Relaxed surfaces of Ba3Cr2S6 (R-3c)

Miller indices refer to the conventional cell with roughly a = 11.9 Å, c = 12.9 Å. A slab's termination, or an adsorbate's site, needn't be the most stable one. Unless it was free, the lattice is the bulk crystal's, which may come from another functional.

A (11-20) slab (12 Ba, 8 Cr and 24 S atoms), relaxed in r2SCAN:
44
Lattice="8.0943 0 0 -1.337 10.8823 0 0 0 26.3449" pbc="T T F"
Ba 1.152 0.51 8.139
Ba 2.227 4.931 8.139
S -0.169 7.057 8.382
S 2.211 9.266 8.382
S 3.631 2.072 8.873
S -0.253 3.369 8.873
Ba 5.068 8.162 9.028
S 6.42 0.373 9.531
S 5.053 5.068 9.531
Cr 5.736 2.721 10.09
Cr 7.366 5.469 10.134
Cr 2.77 10.855 10.134
Cr 1.021 8.162 10.195
S 1.603 5.841 10.863
S 0.438 10.482 10.863
S 6.988 7.502 11.443
S 3.148 8.821 11.443
Ba 1.689 2.721 11.584
S 4.597 1.521 11.97
S 6.876 3.92 11.97
Ba 4.374 6.028 12.496
Ba 5.762 10.296 12.496
Ba 0.327 6.028 13.849
Ba 1.714 10.296 13.849
S 0.55 1.521 14.375
S 2.828 3.92 14.375
Ba 5.736 2.721 14.761
S 2.941 7.502 14.902
S -0.899 8.821 14.902
S 5.65 5.841 15.482
S 4.486 10.482 15.482
Cr 5.068 8.162 16.15
Cr 3.319 5.469 16.211
Cr -1.277 10.855 16.211
Cr 1.689 2.721 16.255
S 2.373 0.373 16.814
S 1.006 5.068 16.814
Ba 1.021 8.162 17.317
S 7.679 2.072 17.472
S 3.794 3.369 17.472
S 3.878 7.057 17.963
S 6.258 9.266 17.963
Ba 5.199 0.51 18.206
Ba 6.274 4.931 18.206

A (12-32) slab (24 Ba, 16 Cr and 48 S atoms), relaxed in r2SCAN:
88
Lattice="10.9642 0 0 -0.9871 14.3667 0 0 0 29.1207" pbc="T T F"
S 8.333 5.68 8.037
S 9.727 2.756 8.059
S 5.436 2.694 8.396
Cr 7.573 3.543 8.411
Ba 10.19 8.037 8.464
Ba 1.873 2.487 8.662
S 1.077 5.617 8.833
S 7.342 12.826 9.096
S -0.07 13.567 9.069
Ba 4.588 14.095 9.185
Cr 9.945 4.62 9.589
Cr 9.383 11.764 9.658
S 0.529 10.524 9.918
S 8.123 9.668 9.962
Ba 3.22 9.042 10.119
Ba 9.513 0.838 10.604
S 7.901 3.698 10.629
S 3.873 5.991 10.622
Ba 6.942 6.801 10.638
S 3.09 0.65 11.121
Cr 1.01 12.743 11.051
S 0.457 3.453 11.151
Cr 1.478 5.68 11.236
S 10.066 6.413 11.211
S 3.41 11.989 11.158
Ba 4.974 3.189 11.66
S 9.64 12.455 11.841
Ba 6.514 11.605 11.921
S 6.601 0.457 12.04
S 1.857 7.851 12.458
S 5.343 8.713 12.497
Ba 9.995 9.279 12.525
Cr 3.504 13.891 12.805
Cr 3.984 6.738 12.946
S 2.546 4.826 13.347
Ba 9.056 4.293 13.376
S 6.109 5.685 13.506
S 1.411 12.966 13.594
Ba 1.506 1.771 13.688
S 9.378 1.014 13.862
Ba 3.024 10.303 14.096
S 4.593 1.351 14.395
Cr 6.998 0.658 14.48
S 4.938 12.791 14.453
Cr 6.487 7.883 14.641
S 8.892 7.19 14.725
S 7.56 10.116 14.667
Ba 9.474 12.604 15.025
S 4.107 7.526 15.259
Ba 1.015 6.769 15.433
S 0.123 9.941 15.526
S 7.376 2.856 15.614
Ba 4.429 4.248 15.744
S -0.025 3.715 15.773
Cr 9.501 1.802 16.175
Cr 8.993 9.016 16.316
Ba 2.503 13.628 16.596
S 7.155 14.194 16.624
S 0.664 0.69 16.663
S 6.885 8.084 17.081
Ba 5.984 11.302 17.2
S 2.858 10.453 17.28
Ba 8.511 5.352 17.46
S 3.419 2.128 17.91
Cr 1.043 2.86 17.885
S 2.064 5.088 17.97
S 10.396 7.891 18
S 9.088 10.918 17.963
Cr 0.524 10.165 18.069
Ba 6.543 1.74 18.483
S 9.612 2.55 18.499
S 5.584 4.842 18.492
Ba 3.972 7.703 18.516
Ba 9.278 13.866 19.001
S 1.004 12.383 19.202
S 4.374 13.24 19.159
Cr 3.54 3.921 19.532
Cr 3.115 11.144 19.463
Ba 7.91 8.813 19.935
S 5.156 10.082 20.025
S 1.604 9.341 20.051
S 1.444 2.924 20.287
Ba 0.648 6.054 20.458
Ba 3.295 0.504 20.657
Cr 5.912 4.998 20.709
S 8.049 5.846 20.724
S 5.152 2.86 21.084
S 3.758 5.785 21.062

A (32-54) slab (36 Ba, 24 Cr and 72 S atoms), relaxed in r2SCAN:
132
Lattice="10.9642 0 0 -0.9871 25.1391 0 0 0 27.856" pbc="T T F"
S 7.589 18.076 7.991
S 8.189 23.471 8.52
Ba 9.153 20.332 8.767
Ba 8.614 1.42 8.993
S 0.068 18.028 8.979
Ba 0.673 24.232 8.952
S 2.668 1.82 9.097
S 1.826 5.089 9.105
S 3.188 9.298 9.125
S 3.812 23.005 9.181
S 5.381 5.789 9.289
Cr 3.89 3.883 9.372
S 9.785 9.573 9.383
Cr 8.957 16.777 9.35
S 6.004 2.722 9.455
Ba 8.515 12.773 9.459
Cr 6.034 22.994 9.494
Ba 10.128 6.41 9.56
Cr 1.109 10.125 9.645
Ba 6.266 8.778 9.668
S 1.966 12.21 9.789
S 6.942 15.313 9.777
S -0.552 15.055 10.283
S 5.624 11.765 10.503
Ba 5.903 18.168 10.524
S 2.868 17.463 10.56
Ba 3.99 14.479 10.745
Ba 2.294 20.515 10.743
S 6.989 21.397 10.835
S 8.921 3.824 10.879
Cr 6.464 4.507 11.008
Cr 8.477 23.393 10.995
S 6.371 24.626 11.02
S 10.818 0.231 11.103
Cr 3.484 10.761 11.054
Cr 0.473 17.111 11.104
S -0.397 22.182 11.109
Ba 3.025 6.936 11.228
Ba 4.51 0.706 11.293
Ba 1.02 3.173 11.443
S 8.963 17.843 11.369
S 4.122 3.995 11.67
S 7.634 6.71 11.667
S 1.395 9.706 11.83
S 4.931 9.26 12.368
S 8.395 11.941 12.407
S 0.149 6.278 12.517
Ba 0.515 12.838 12.554
Ba 7.967 15.218 12.717
Ba 9.442 9.039 12.787
S 0.873 18.875 12.822
S 2.36 23.242 12.802
Cr 6.001 11.436 12.939
S 1.624 15.692 12.889
Cr 9.012 5.186 12.994
S 3.649 12.15 13.01
Cr 3.012 17.653 12.971
S 4.397 19.68 13.001
Cr 0.027 23.973 12.955
Ba 8.512 1.393 13.197
S 5.111 16.513 13.226
Ba 8.957 20.217 13.197
Ba 5.43 22.634 13.448
S 8.602 23.462 13.404
S 6.912 4.075 13.504
S 2.054 0.953 13.596
S 10.444 3.674 14.26
S 5.586 0.552 14.352
Ba 6.081 7.132 14.408
S 2.909 6.304 14.452
S 6.4 13.253 14.63
Ba 3.986 3.234 14.659
Ba 2.554 9.549 14.659
S 7.862 17.616 14.846
Cr 0.519 5.793 14.901
S 7.114 10.086 14.855
Cr 8.499 12.113 14.885
Cr 5.51 18.33 14.917
Cr 2.498 24.58 14.862
S -0.327 10.891 15.034
S 9.887 14.074 14.967
S 9.151 6.524 15.054
Ba 3.544 14.548 15.139
Ba 2.069 20.727 15.069
Ba 0.031 16.928 15.302
S 0.398 23.488 15.339
S 3.116 17.825 15.449
S 6.58 20.506 15.488
S 10.115 20.06 16.026
S 8.376 0.632 16.186
S 3.877 23.056 16.189
Ba 0.513 1.453 16.413
S 2.548 11.923 16.487
Ba 7.988 3.92 16.563
Ba 8.485 22.83 16.628
S 0.944 7.584 16.747
Cr 6.033 0.12 16.848
S 1.68 4.396 16.753
S 5.14 5.14 16.836
Cr 0.074 12.655 16.752
Cr 8.027 19.005 16.802
Cr 3.034 6.373 16.861
S 3.577 0.803 16.977
S 4.522 8.369 17.021
Ba 9.217 9.251 17.113
Ba 7.521 15.287 17.111
Ba 5.608 11.598 17.332
S 8.643 12.303 17.296
S 5.887 18.001 17.353
S 1.099 14.711 17.573
S 4.568 14.453 18.079
S 9.545 17.556 18.067
Cr -0.562 19.641 18.211
Ba 5.245 20.988 18.188
Ba 1.383 23.356 18.296
S 6.494 1.905 18.401
Cr 5.477 6.772 18.362
Ba 2.996 16.993 18.397
Cr 8.608 0.744 18.484
Cr 2.553 12.989 18.506
S 1.726 20.193 18.473
S 6.13 23.977 18.566
S 7.699 6.761 18.675
S 8.323 20.468 18.731
S 9.83 2.806 18.759
S 9.685 24.677 18.751
Ba 3.884 3.207 18.863
Ba -0.126 5.534 18.904
S 0.479 11.738 18.877
Ba 2.357 9.434 19.089
S 3.322 6.295 19.336
S 3.921 11.69 19.865
